Relaxed structures from a DFT study of these cases:
- interstitial F in TiAlN2 (I41/amd); F takes a site of N and pushes that atom out
- a neutral Al vacancy in TiAlN2 (I41/amd); reconstructed, with one Ti atom moved from its own site to a site of Al
- F trapped at a vacancy of Al in TiAlN2 (I41/amd)
- a neutral N vacancy in TiAlN2 (I41/amd)
- F trapped at a vacancy of N in TiAlN2 (I41/amd)
- a neutral Ti vacancy in TiAlN2 (I41/amd); reconstructed, with one Al atom moved from its own site to a site of Ti
- F trapped at a vacancy of Ti in TiAlN2 (I41/amd)
- F migration by the interstitial mechanism in TiAlN2 (I41/amd); at rest F takes a site of N and pushes that atom out

They can include metastable forms, forms that only their symmetry keeps from distorting, and reference structures, such as a clean host or a free molecule. Many lattices were held, and may come from another functional. Learned potentials proposed many of the starting structures, and made any amorphous part.

A perfect crystal (TiAlN2), loosely relaxed in PBEsol with the lattice free:
{"group": "I4_1/amd", "origin": 2, "cell": {"a": 4.141, "c": 8.292}, "sites": [["Al", "4b", 0, 0.25, 0.375], ["N", "8e", 0, 0.25, 0.1361], ["Ti", "4a", 0, 0.25, 0.875]]}

A perfect crystal (TiAlN2), loosely relaxed in RPBE with the lattice free:
{"group": "I4_1/amd", "origin": 2, "cell": {"a": 4.202, "c": 8.411}, "sites": [["Al", "4a", 0, 0.25, 0.875], ["N", "8e", 0, 0.25, 0.113], ["Ti", "4b", 0, 0.25, 0.375]]}

A perfect crystal (TiAlN2), loosely relaxed in r2SCAN+rVV10 with the lattice free:
{"group": "I4_1/amd", "origin": 2, "cell": {"a": 4.149, "c": 8.306}, "sites": [["Al", "4a", 0, 0.25, 0.875], ["N", "8e", 0, 0.25, 0.1129], ["Ti", "4b", 0, 0.25, 0.375]]}

A perfect crystal (TiAlN2), loosely relaxed in r2SCAN with the lattice free:
{"group": "I4_1/amd", "origin": 2, "cell": {"a": 4.158, "c": 8.322}, "sites": [["Al", "4a", 0, 0.25, 0.875], ["N", "8e", 0, 0.25, 0.1127], ["Ti", "4b", 0, 0.25, 0.375]]}

A supercell (32 Al, 1 F, 64 N and 32 Ti atoms), relaxed in r2SCAN:
129
Lattice="-8.3154 -8.3154 0 8.3154 -8.3154 0 0 8.3154 8.3222" pbc="T T T"
Al -2.079 -14.535 0.013
Ti 0.028 -12.477 0.002
Ti 4.032 -12.485 0.016
Ti -8.29 -8.294 0.001
Ti -4.183 -8.324 0.004
Ti 0.024 -8.324 0.004
Ti 4.132 -8.293 0.001
Ti 0.124 -4.169 0.016
Ti 4.128 -4.162 0.002
N -2.079 -12.472 0.102
N 2.074 -12.474 0.115
N -6.236 -8.319 0.103
N -2.079 -8.35 0.097
N 2.078 -8.319 0.103
N 6.236 -8.279 0.113
N 2.083 -4.158 0.115
N -2.079 -5.581 1.373
N -2.079 -2.067 1.946
N -2.079 -10.417 1.978
N 2.075 -10.393 1.975
N -6.198 -6.239 1.983
Ti -4.085 -6.209 2.017
Ti -0.074 -6.209 2.017
N 2.04 -6.239 1.983
N 6.236 -6.23 1.967
N 2.082 -2.078 1.975
Ti -0.003 -14.55 2.077
Al -2.079 -12.467 2.067
Ti 0.031 -10.404 2.084
Ti 4.118 -10.382 2.073
Al -2.079 -8.465 2.1
Al -6.214 -8.296 2.089
Al 2.055 -8.296 2.089
Al 6.236 -8.298 2.085
Ti 4.159 -6.234 2.077
Al -6.236 -4.17 2.101
Al 2.077 -4.17 2.101
Ti 0.039 -2.066 2.073
Ti 4.126 -2.089 2.084
N 0.009 -12.474 2.184
N -4.186 -8.343 2.179
N 0.027 -8.343 2.179
N 4.151 -8.31 2.181
N 4.148 -4.159 2.184
N -4.178 -4.114 2.189
N 0.02 -4.114 2.189
Al -2.079 -3.955 2.245
N 0.006 0.005 2.181
N -2.079 -6.611 2.336
N 6.236 -4.166 4.019
N -2.079 0 4.037
N -2.079 -8.347 4.108
N 2.078 -8.313 4.059
Ti 6.236 -6.233 4.145
N -6.236 -4.157 4.067
N -2.079 -4.166 4.099
N 2.077 -4.157 4.067
N 2.079 0.002 4.059
Ti 2.08 -10.386 4.159
Al -4.158 -8.312 4.157
Al -0.001 -8.312 4.157
Al 4.145 -8.316 4.154
Ti 2.082 -6.241 4.175
Al -8.279 -4.154 4.152
Al -4.181 -4.164 4.172
Al 0.022 -4.164 4.172
Al 4.121 -4.154 4.152
Ti -2.079 -2.054 4.202
Ti 2.077 -2.071 4.16
Ti 6.236 -2.092 4.185
Al 0.012 -0.001 4.154
Ti 2.075 2.075 4.175
N 0.002 -10.397 4.265
Ti -2.079 -6.264 4.302
N -4.161 -6.236 4.277
N 0.003 -6.236 4.277
N 4.146 -6.235 4.256
N -4.158 -2.076 4.267
N -0.001 -2.076 4.267
N 4.155 -2.082 4.265
N 0.011 2.08 4.256
N 0 -8.314 6.141
N -4.151 -4.154 6.143
N -0.008 -4.154 6.143
N 4.176 -4.153 6.137
Ti 6.236 -4.122 6.061
N -4.156 -0.005 6.126
N -0.002 -0.005 6.126
N 4.157 0.001 6.141
N -0.019 4.163 6.136
Ti -2.079 -8.307 6.236
Ti 2.077 -8.314 6.229
Al 4.141 -6.23 6.219
Ti -2.079 -4.155 6.238
Al -8.305 -2.076 6.243
Al -4.173 -2.082 6.243
Al 0.014 -2.082 6.243
Al 4.147 -2.076 6.243
Ti -2.079 -0.041 6.179
Ti 2.08 0.001 6.229
Al 0.015 2.085 6.219
Al 0.021 -6.233 6.256
N 2.069 -6.235 6.34
Ti 2.079 -4.157 6.262
N -6.238 -2.078 6.35
N 2.079 -2.079 6.35
N 6.236 -2.067 6.336
N -2.079 2.09 6.285
N 2.087 2.08 6.34
Al 4.136 2.082 6.256
Ti 2.078 4.158 6.263
N -2.079 -6.232 6.397
N -2.079 -2.084 6.35
Al -2.079 1.84 8.111
N 0.021 -6.235 8.225
N -4.164 -2.079 8.221
N 0.005 -2.079 8.221
N 4.163 -2.076 8.219
N -4.184 2.069 8.173
N 0.026 2.069 8.174
N 4.136 2.08 8.225
N -0.006 6.239 8.219
Al -6.231 -2.052 8.319
Al -2.079 -2.102 8.317
Al 2.073 -2.052 8.319
Al 6.236 -1.893 8.3
Al -6.237 2.05 8.32
Al 2.079 2.05 8.32
F -2.079 4.517 8.251

A supercell (32 Al, 1 F, 64 N and 32 Ti atoms), relaxed in r2SCAN:
129
Lattice="-8.3154 -8.3154 0 8.3154 -8.3154 0 0 8.3154 8.3222" pbc="T T T"
Al -2.078 -14.545 0.005
Ti -0.002 -12.465 0.005
Ti 4.14 -12.485 0.003
Al -6.221 -10.38 0.003
Al 2.088 -10.391 0.003
Al 6.232 -10.387 0.008
Ti -4.158 -8.306 0.007
Ti -0.001 -8.325 0.023
Ti 4.16 -8.309 0.008
Ti 8.31 -8.294 0.021
N -2.074 -12.473 0.104
N 2.073 -12.468 0.106
N -6.237 -8.311 0.104
N -2.077 -8.317 0.11
N 2.076 -8.315 0.103
N 6.233 -8.302 0.111
N -2.061 -4.151 0.089
N 2.067 -4.15 0.105
Ti 0.002 -4.125 0.206
N -2.082 -10.385 1.967
Ti -0.007 -10.382 2.049
N 2.077 -10.394 1.981
N -6.231 -6.24 1.974
N -2.083 -6.231 1.973
N 2.086 -6.241 1.976
N 6.24 -6.231 1.997
N -2.087 -2.082 1.99
N 2.08 -2.08 1.982
Ti -4.157 -10.39 2.079
Ti 4.159 -10.387 2.083
Al -2.082 -8.313 2.08
Al 2.082 -8.318 2.083
Al 6.232 -8.295 2.1
Ti -4.146 -6.246 2.057
Ti -0.001 -6.226 2.069
Ti 4.148 -6.237 2.06
Al -6.221 -4.155 2.077
Al -2.116 -4.161 2.089
Al 2.116 -4.152 2.088
N 4.12 -4.157 2.142
Al 6.199 -4.161 2.064
Ti -0.007 -2.089 2.087
N -0.005 -0.044 2.126
Al 2.09 -0.025 2.076
Ti 0.012 2.054 2.069
N -0.006 -12.476 2.159
N -4.147 -8.316 2.173
N 0 -8.316 2.186
N 4.159 -8.314 2.183
N -4.162 -4.159 2.184
N 0 -4.165 2.235
Al 0.048 -12.331 4.026
N 6.061 -4.081 3.976
N 2.142 -0.05 4.049
N 0.145 1.74 4.032
Al -4.148 -8.32 4.15
N -2.074 -8.314 4.059
Al -0.008 -8.297 4.147
N 2.075 -8.311 4.056
N -6.262 -4.165 4.067
Al -4.147 -4.178 4.146
N -2.081 -4.157 4.057
N 2.084 -4.166 4.061
Al 4.135 -4.187 4.141
Ti 6.199 -2.09 4.146
Al -0.014 -0.112 4.133
N -2.079 0 4.077
Ti 2.065 2.026 4.138
Al 4.2 -8.264 4.154
Ti -2.066 -6.23 4.167
Ti 2.064 -6.244 4.157
N 4.169 -6.24 4.241
Al 0.004 -4.158 4.178
Ti -6.201 -2.056 4.189
Ti -2.105 -2.101 4.159
Ti 2.11 -2.081 4.175
N 0.002 -10.396 4.3
N -4.148 -6.242 4.258
N 0.003 -6.235 4.271
N -4.154 -2.089 4.257
N 0.002 -2.093 4.272
N 4.15 -2.06 4.264
Ti -1.921 2.187 4.264
N -0.606 3.313 5.386
N 0.003 -8.265 6.138
N -4.146 -4.163 6.122
N 0.001 -4.159 6.144
N 4.146 -4.15 6.141
N -4.169 -0.021 6.134
N 4.164 -0.005 6.141
Al 0.005 -6.225 6.241
Al 4.129 -6.247 6.235
Ti -2.095 -4.167 6.247
Ti 2.083 -4.151 6.241
Ti 6.197 -4.179 6.204
Ti -6.105 -4.148 6.218
Al -0.01 -2.086 6.249
Al 4.167 -2.089 6.245
Al -4.145 -2.039 6.245
Ti -6.2 0.009 6.232
N 0.004 -0.042 6.153
Ti 2.118 -0.035 6.229
Ti 6.204 0.037 6.25
Al 0.092 1.886 6.242
Al 4.162 2.056 6.235
Al -0.025 -10.159 6.265
N -2.085 -6.236 6.349
N 2.087 -6.231 6.338
N -2.084 -2.076 6.344
N 6.268 -2.082 6.343
N -6.166 -2.039 6.348
Ti -2.11 0.012 6.254
N 2.082 2.078 6.33
N 2.085 -2.087 6.351
N -2.275 1.982 6.399
F 0.279 4.774 6.596
N 0.002 -6.231 8.214
N -4.148 -2.078 8.225
N -0.001 -2.075 8.22
N 4.163 -2.079 8.22
N -4.197 2.081 8.242
N -0.002 2.093 8.199
N 4.156 2.081 8.211
Ti -4.152 -4.164 8.306
Al -2.092 -2.076 8.32
Al -6.234 2.077 8.321
Al -2.071 2.082 8.312
Al 2.067 2.088 8.317
N -0.013 6.303 8.312

A supercell (32 Al, 1 F, 64 N and 32 Ti atoms), relaxed in r2SCAN:
129
Lattice="-8.3154 -8.3154 0 8.3154 -8.3154 0 0 8.3154 8.3222" pbc="T T T"
Ti -0.005 -16.608 0.002
Ti -0.002 -12.471 0.011
Al -6.223 -10.368 0.006
Al -2.092 -10.397 0.001
Al 2.091 -10.4 0.005
Al 6.224 -10.379 0.005
Ti -4.154 -8.309 0.001
Ti -0.005 -8.342 0.033
Al -6.232 -6.237 0.001
Al 6.232 -6.233 -0.001
Ti -4.167 -4.167 0.016
Ti 4.168 -4.16 0.012
N -2.082 -12.477 0.11
N 2.077 -12.473 0.114
N -6.235 -8.306 0.104
N -2.079 -8.324 0.106
N 2.072 -8.316 0.097
N 6.229 -8.303 0.101
N 2.079 -4.153 0.1
N -2.076 -4.149 0.099
N -2.078 -10.385 1.973
Ti -0.005 -10.367 2.046
N 2.072 -10.393 1.982
N -6.236 -6.24 1.979
N -2.082 -6.232 1.97
N 2.077 -6.235 1.965
N 6.239 -6.245 1.981
N -2.087 -2.091 1.977
N 2.08 -2.088 1.975
Al -2.092 -8.312 2.078
Al 2.091 -8.309 2.074
Al 6.224 -8.331 2.074
Ti -4.148 -6.234 2.067
Ti -0.002 -6.238 2.068
Ti 4.149 -6.226 2.063
Al -6.25 -4.16 2.094
Al -2.083 -4.16 2.079
Al 2.083 -4.157 2.078
Al 6.237 -4.153 2.088
Ti -4.165 -2.087 2.086
Ti -0.005 -2.101 2.077
Ti 4.162 -2.085 2.078
N -0.008 -0.064 2.109
Al 2.093 -0.026 2.073
Ti 0.001 2.053 2.085
N -0.01 -12.474 2.217
N -4.148 -8.316 2.17
N 0 -8.306 2.181
N 4.153 -8.318 2.173
N -4.174 -4.16 2.197
N 0.002 -4.16 2.186
N 4.137 -4.157 2.165
N 2.089 -8.299 4.05
N 6.134 -4.086 4.013
N 2.155 -0.063 4.045
N 0.146 1.654 4.022
Al 0.058 -12.212 4.144
N -2.085 -8.303 4.055
N -6.291 -4.162 4.084
N -2.084 -4.163 4.056
N 2.092 -4.167 4.06
Al -0.008 -0.16 4.127
N -2.105 -0.03 4.052
Ti 2.046 2.011 4.139
Al -4.152 -8.315 4.15
Al -0.007 -8.295 4.152
Al 4.171 -8.303 4.151
Ti -2.075 -6.228 4.162
Ti 2.084 -6.24 4.155
N 4.177 -6.248 4.25
Al -4.176 -4.178 4.17
Al 0.008 -4.166 4.163
Al 4.167 -4.16 4.156
Ti -2.111 -2.109 4.157
Ti 2.115 -2.091 4.168
Ti 6.199 -2.063 4.159
Ti -6.194 -2.026 4.177
Ti -2.059 2.057 4.154
N 0.002 -10.31 4.253
N -4.166 -6.236 4.26
N 0.006 -6.23 4.261
N -4.162 -2.09 4.263
N 0.003 -2.113 4.26
N 4.158 -2.071 4.266
F -0.649 3.117 5.199
N 0.003 -8.281 6.141
N -4.166 -4.158 6.141
N 0.006 -4.163 6.14
N 0.002 -0.083 6.148
N -4.157 -0.007 6.135
N 4.154 0.012 6.138
Al -4.175 -6.215 6.231
Al 0.009 -6.228 6.238
Ti -2.075 -4.166 6.239
Ti 2.084 -4.153 6.246
N 4.177 -4.145 6.151
Al -0.007 -2.098 6.25
Al 4.172 -2.091 6.25
Ti 2.121 -0.052 6.224
Ti -6.2 0.013 6.233
Ti -2.116 -0.015 6.241
Ti 6.204 0.031 6.245
Al -4.148 2.082 6.246
Ti -2.058 4.179 6.247
Al -0.008 -10.235 6.275
N -2.083 -6.23 6.345
N 2.092 -6.227 6.341
Ti -6.27 -4.089 6.261
Al -4.152 -2.078 6.251
N -2.085 -2.09 6.346
N 6.211 -2.049 6.348
Al 0.058 1.819 6.259
N 2.023 2.084 6.317
N 2.089 -2.095 6.352
N -6.161 -2.015 6.356
N -2.181 2.008 6.389
N 0.145 4.581 6.375
N 0.002 -6.234 8.216
N -4.148 -2.078 8.231
N 0 -2.087 8.22
N 4.153 -2.076 8.228
N -4.179 2.079 8.236
N -0.01 2.08 8.185
N 4.141 2.082 8.204
Ti 4.151 0.008 8.315
Al -2.079 2.075 8.314
Al 2.066 2.082 8.307
Ti 0 4.185 8.316
N -0.008 6.301 8.291

A supercell (31 Al, 64 N and 32 Ti atoms), relaxed in r2SCAN:
127
Lattice="-8.3154 -8.3154 0 8.3154 -8.3154 0 0 8.3154 8.3222" pbc="T T T"
Ti -4.155 -12.453 0.004
Ti 0.001 -12.467 0.018
Ti 4.195 -12.394 0.016
Al -2.076 -10.394 0
Ti 6.213 -10.394 0.013
Ti 4.196 -8.395 0.015
Ti -4.155 -8.335 0.004
Ti 0.001 -8.321 0.018
Al -6.226 -6.226 0.012
Al -2.091 -6.239 0.013
Al 2.09 -6.247 0.012
Al 6.224 -6.233 0.013
Ti -0.039 -4.128 0.016
Ti -0.039 -0.029 0.016
N -2.081 -12.47 0.1
N 2.079 -12.47 0.098
Al 2.128 -10.394 0.055
N -6.232 -8.314 0.09
N -2.081 -8.318 0.1
N 2.079 -8.319 0.098
N 6.233 -8.24 0.119
N -2.082 -4.233 0.119
N 2.083 -4.159 0.09
N -2.091 -10.394 1.979
Ti -0.024 -10.394 2.05
N 1.997 -10.394 2.024
N -6.24 -6.254 1.99
N -2.079 -6.268 1.998
N 2.076 -6.218 1.989
N 6.237 -6.205 1.998
N 2.085 -2.079 1.979
Ti -0.002 -14.544 2.078
Ti -4.162 -10.394 2.069
Al 2.186 -8.415 2.074
Al -6.246 -8.308 2.074
Al -2.077 -8.316 2.086
N 4.16 -8.232 2.142
Ti -4.158 -6.264 2.103
Ti -0.002 -6.244 2.078
Ti 4.158 -6.209 2.102
N -4.155 -4.24 2.142
Al 2.07 -4.164 2.074
Al 6.238 -4.157 2.086
Al -6.129 -4.057 2.074
Al -2.182 -4.064 2.096
N -2.02 -2.079 2.08
Ti 0.015 -2.079 2.054
Al -2.182 -0.093 2.095
N -0.016 -12.474 2.179
N -4.163 -8.325 2.186
N -0.015 -8.314 2.179
N 0.008 -4.161 2.178
N 4.152 -4.148 2.186
N 0.008 0.004 2.177
Al 0.005 -12.465 4.149
N -2.083 -8.315 4.069
Al 0.005 -8.323 4.149
N 2.089 -8.32 4.056
N -6.226 -4.152 4.056
N -2.087 -4.162 4.069
N 2.077 -4.156 4.064
N 6.232 -4.158 4.068
Al -4.155 -4.082 4.102
Ti -6.188 -2.079 4.145
Al -4.155 -0.075 4.102
N -2.086 0.005 4.069
N 2.077 -0.001 4.064
N 0.019 -10.394 4.239
Ti -6.228 -6.23 4.159
Ti -2.09 -6.235 4.153
Ti 2.088 -6.242 4.159
Ti 6.225 -6.238 4.153
Al -0.009 -4.158 4.15
Al 4.157 -4.156 4.164
Ti -2.101 -2.079 4.165
Ti 2.079 -2.079 4.155
Ti 6.22 -2.079 4.175
Al -0.009 0.001 4.15
Al 4.157 -0.001 4.164
N -4.159 -6.246 4.263
N -0.001 -6.239 4.261
N 4.157 -6.227 4.263
N -4.157 -2.079 4.334
N -0.013 -2.079 4.254
N 4.149 -2.078 4.258
N -0.001 2.082 4.261
N 0.006 -8.323 6.141
N -4.161 -4.176 6.143
N 0 -4.161 6.141
N 4.153 -4.154 6.149
N -4.161 0.019 6.143
N 0 0.004 6.141
N 4.152 -0.003 6.149
N 0.006 4.166 6.142
Ti 2.093 -8.308 6.229
Al -4.15 -6.234 6.25
Al -0.01 -6.241 6.25
Ti -6.222 -4.165 6.229
Ti 2.068 -4.158 6.24
Ti -2.085 -4.142 6.241
Al -8.286 -2.079 6.225
Al 0.009 -2.079 6.245
Al 4.118 -2.079 6.214
Ti -2.085 -0.015 6.241
Ti 2.068 0.001 6.24
Al -4.15 2.077 6.25
Al -0.01 2.084 6.25
N -2.078 -6.239 6.339
N 2.076 -6.234 6.342
Ti 6.235 -4.126 6.269
N -6.235 -2.079 6.329
Al -4.162 -2.079 6.255
N 2.052 -2.079 6.329
N 6.251 -2.078 6.253
Ti 6.235 -0.032 6.269
N -2.078 2.082 6.339
N 2.076 2.076 6.342
N -2.072 -2.078 6.351
N 4.092 -2.079 8.146
N 0.006 -6.232 8.229
N -4.158 -2.079 8.214
N -0.005 -2.079 8.224
N -4.165 2.086 8.239
N 0.006 2.075 8.229
N 4.15 2.072 8.239
N 0.068 6.237 8.215
Al -6.235 -2.078 8.317

A supercell (31 Al, 64 N and 32 Ti atoms), relaxed in r2SCAN:
127
Lattice="-8.3154 -8.3154 0 8.3154 -8.3154 0 0 8.3154 8.3222" pbc="T T T"
Al -2.081 -10.394 -0.001
Al 2.071 -10.397 0.001
Al -6.309 -10.299 0.001
Ti -4.134 -8.309 0.029
Ti 0.005 -8.311 0.004
Ti 4.131 -8.325 0.024
Al -6.338 -6.337 0
Al 2.083 -6.231 0
Ti -4.154 -4.153 0.003
Ti 4.157 -4.16 0.003
N -2.08 -12.457 0.099
N 2.076 -12.458 0.097
N -6.151 -8.315 0.057
N -2.067 -8.313 0.104
N 2.066 -8.308 0.106
N 6.166 -8.267 0.069
N -2.075 -4.225 0.112
N 2.083 -4.176 0.096
N -2.077 -10.389 1.981
N 2.078 -10.39 1.991
Ti 4.186 -10.386 2.048
N -6.242 -6.245 1.978
N -2.077 -6.248 1.994
N 2.078 -6.238 1.989
N 6.24 -6.232 1.986
N 2.076 -2.07 1.986
Ti -0.033 -2.039 2.029
Al -2.006 0.021 2.029
Al 1.998 -0.007 2.017
Al -2.072 -12.481 2.071
Al 2.074 -12.474 2.069
Ti -4.15 -10.383 2.063
Ti -0.01 -10.375 2.079
Al -2.08 -8.311 2.085
Al 2.084 -8.32 2.085
Ti 0.004 -6.254 2.079
Ti -4.167 -6.249 2.065
Ti 4.161 -6.241 2.068
Al -2.074 -4.179 2.089
Al 2.07 -4.142 2.068
N -2.077 -2.072 2.063
Ti 0.001 2.046 2.071
N 0.001 -12.485 2.169
N -4.15 -8.316 2.179
N 0.001 -8.315 2.189
N 4.159 -8.313 2.177
N -4.152 -4.16 2.177
N 4.157 -4.155 2.179
N -0.007 -4.141 2.166
N -0.005 0.005 2.25
N -2.085 -8.311 4.063
Al -0.002 -8.313 4.148
N 2.089 -8.314 4.063
N -6.233 -4.16 4.057
N -2.08 -4.166 4.067
N 2.077 -4.154 4.057
N 6.236 -4.162 4.058
N -2.095 0.01 4.064
N 2.093 0.001 4.059
Al -0.001 -12.466 4.163
Ti -2.071 -10.393 4.167
Ti -2.072 -6.242 4.172
Ti 2.072 -6.234 4.171
Al -4.157 -4.157 4.161
Al -0.001 -4.16 4.162
Al 4.158 -4.157 4.16
Ti -6.242 -2.079 4.172
Ti -2.079 -2.069 4.162
Ti 2.073 -2.071 4.159
Al -4.152 0 4.157
Al 0.001 -0.003 4.173
Al 4.155 0.001 4.158
Ti -2.08 2.073 4.159
Ti 2.08 2.072 4.16
N 0.009 -10.41 4.256
N -4.155 -6.238 4.266
N 0 -6.221 4.264
N 4.155 -6.232 4.266
N -4.163 -2.079 4.265
N 0.004 -2.084 4.259
N 4.149 -2.079 4.255
N 0.001 2.09 4.26
N 0.004 -8.319 6.072
N -4.157 -4.158 6.144
N -0.001 -4.15 6.144
N 4.155 -4.151 6.145
N -0.001 0.002 6.134
N 0.002 4.16 6.146
Ti 2.046 -8.312 6.247
Ti 2.067 -4.167 6.25
Al 0.003 -2.078 6.239
Al 4.136 -2.072 6.236
N -4.17 0.002 6.154
Ti -2.063 -0.009 6.234
Ti 2.062 0.006 6.235
N 4.173 -0.007 6.157
Al -0.005 2.084 6.24
Ti 2.076 4.161 6.247
Al -0.007 -6.315 6.306
N -2.071 -6.239 6.338
N 2.069 -6.241 6.346
Ti -2.07 -4.151 6.255
N -6.233 -2.074 6.337
Al -4.166 -2.071 6.253
N -2.075 -2.077 6.343
N 2.067 -2.076 6.33
N 6.244 -2.075 6.258
Al -8.294 -2.006 6.295
Ti 6.278 -0.03 6.287
Al -4.159 2.075 6.255
N -2.075 2.079 6.332
N 2.077 2.078 6.335
Al 4.173 2.069 6.256
Ti -2.072 4.186 6.268
N -4.143 -2.08 8.225
N 0.001 -2.066 8.217
N 4.091 -2.074 8.209
N -4.144 2.078 8.226
N 0.007 2.066 8.216
N 4.138 2.084 8.226
Al -1.984 -6.309 8.321
N -0.001 -6.152 8.266
Ti 0.004 -4.131 8.3
Ti 6.283 -2.031 8.321
Al -2.082 2.071 8.32
Ti -0.011 4.131 8.306
N 0.048 6.169 8.253

A supercell (31 Al, 1 F, 64 N and 32 Ti atoms), relaxed in r2SCAN:
128
Lattice="-8.3154 -8.3154 0 8.3154 -8.3154 0 0 8.3154 8.3222" pbc="T T T"
Ti -0.002 -12.475 0.017
Al 2.095 -10.413 0.02
Ti 6.129 -10.416 0.017
Ti 4.158 -8.49 0.049
Ti -4.154 -8.327 0
Ti 0.007 -8.315 0.006
Al 6.205 -6.253 0.029
Al -6.228 -6.222 0.011
Al -2.091 -6.236 0.006
Al 2.102 -6.243 0.008
Ti -0.028 -4.131 0.009
Ti -0.041 -0.024 0.035
N -2.081 -12.462 0.095
N 2.068 -12.479 0.089
N -6.233 -8.315 0.091
N -2.075 -8.31 0.096
N 2.076 -8.329 0.098
N -2.086 -4.236 0.114
N 2.087 -4.148 0.078
N 6.212 -8.254 0.167
F 4.678 -9.877 1.484
N -2.076 -10.384 1.969
N 2.002 -10.381 2.013
N -2.072 -6.257 1.999
N -6.233 -6.246 1.987
N 2.06 -6.188 1.986
N 6.237 -6.167 2.002
Ti 0.069 -2.065 2.031
N 2.124 -2.081 1.982
Al -2.067 -12.464 2.08
Al 2.193 -12.366 2.068
Ti -4.132 -10.375 2.067
Ti -0.016 -10.394 2.059
Al 2.135 -8.373 2.093
Al -6.229 -8.298 2.076
Al -2.065 -8.303 2.083
Ti -4.16 -6.253 2.097
Ti 0.009 -6.235 2.075
Ti 4.167 -6.167 2.082
Ti 8.307 -6.24 2.076
N -4.14 -4.242 2.134
Al 2.075 -4.163 2.069
Al -2.141 -4.122 2.105
Al -2.303 -0.202 2.118
N -0.005 -12.47 2.174
N -4.15 -8.312 2.182
N -0.006 -8.308 2.18
N 0.045 -4.179 2.171
N 4.155 -4.113 2.177
N -1.781 -2.205 2.208
N 0.055 0.005 2.178
N 4.042 -8.016 2.267
N -2.098 -0.006 4.049
Al 0.01 -12.466 4.145
N -2.079 -8.314 4.073
N 2.058 -8.312 4.086
Al 4.132 -8.349 4.149
Ti 6.231 -6.234 4.144
N -2.08 -4.181 4.089
Al -0.003 -4.156 4.147
N 2.077 -4.152 4.063
N 6.245 -4.155 4.064
N -6.22 -4.147 4.052
Al -4.152 -4.08 4.097
Ti -6.192 -2.073 4.135
Al -0.009 -0.002 4.138
N 2.092 0.004 4.066
Ti -2.076 -10.392 4.16
N 0.027 -10.392 4.242
Al -4.154 -8.297 4.159
Al 0.004 -8.317 4.162
Ti -6.226 -6.226 4.154
Ti -2.089 -6.24 4.168
Ti 2.078 -6.228 4.171
Al 4.164 -4.172 4.153
Ti -2.089 -2.103 4.19
Ti 2.086 -2.078 4.164
N 4.154 -2.076 4.221
N -4.157 -6.242 4.262
N -0.002 -6.239 4.264
N 4.157 -6.199 4.269
N -4.149 -2.069 4.33
N 0.012 -2.078 4.262
N 0 2.083 4.255
N -4.158 -4.174 6.14
N -0.006 -4.173 6.142
N 4.153 -4.187 6.117
Al 4.117 -2.093 6.104
N -4.163 0.027 6.145
N -0.005 0.013 6.132
N 0.009 4.164 6.138
N -0.007 -8.323 6.157
Ti 2.079 -8.302 6.245
Ti -6.22 -4.16 6.231
Ti -2.085 -4.152 6.25
Ti 2.062 -4.162 6.218
Al -8.291 -2.077 6.232
Al -4.163 -2.071 6.25
Al 0.005 -2.08 6.238
Ti -2.08 -0.011 6.237
Ti 2.066 -0.004 6.23
N 4.149 0.005 6.152
Al -4.148 2.089 6.243
Al -0.006 2.084 6.244
Al -0.02 -6.245 6.257
N 2.066 -6.237 6.344
Ti 6.239 -4.128 6.261
N -6.236 -2.074 6.329
N 2.001 -2.08 6.283
N 6.265 -2.087 6.264
Ti 6.224 -0.041 6.285
N -2.072 2.079 6.331
N 2.077 2.078 6.338
Al 4.163 2.069 6.258
N -2.081 -6.249 6.35
N -2.063 -2.077 6.353
N 4.002 -2.158 7.894
N -0.004 -6.238 8.235
N -4.154 -2.071 8.208
N 0 -2.081 8.219
N -4.167 2.085 8.231
N 0.011 2.078 8.226
N 4.147 2.066 8.241
N 0.054 6.239 8.223
Ti -4.152 -4.114 8.305
Ti 4.176 -4.084 8.301
Al -6.222 -2.074 8.313
Al -2.062 -2.072 8.319
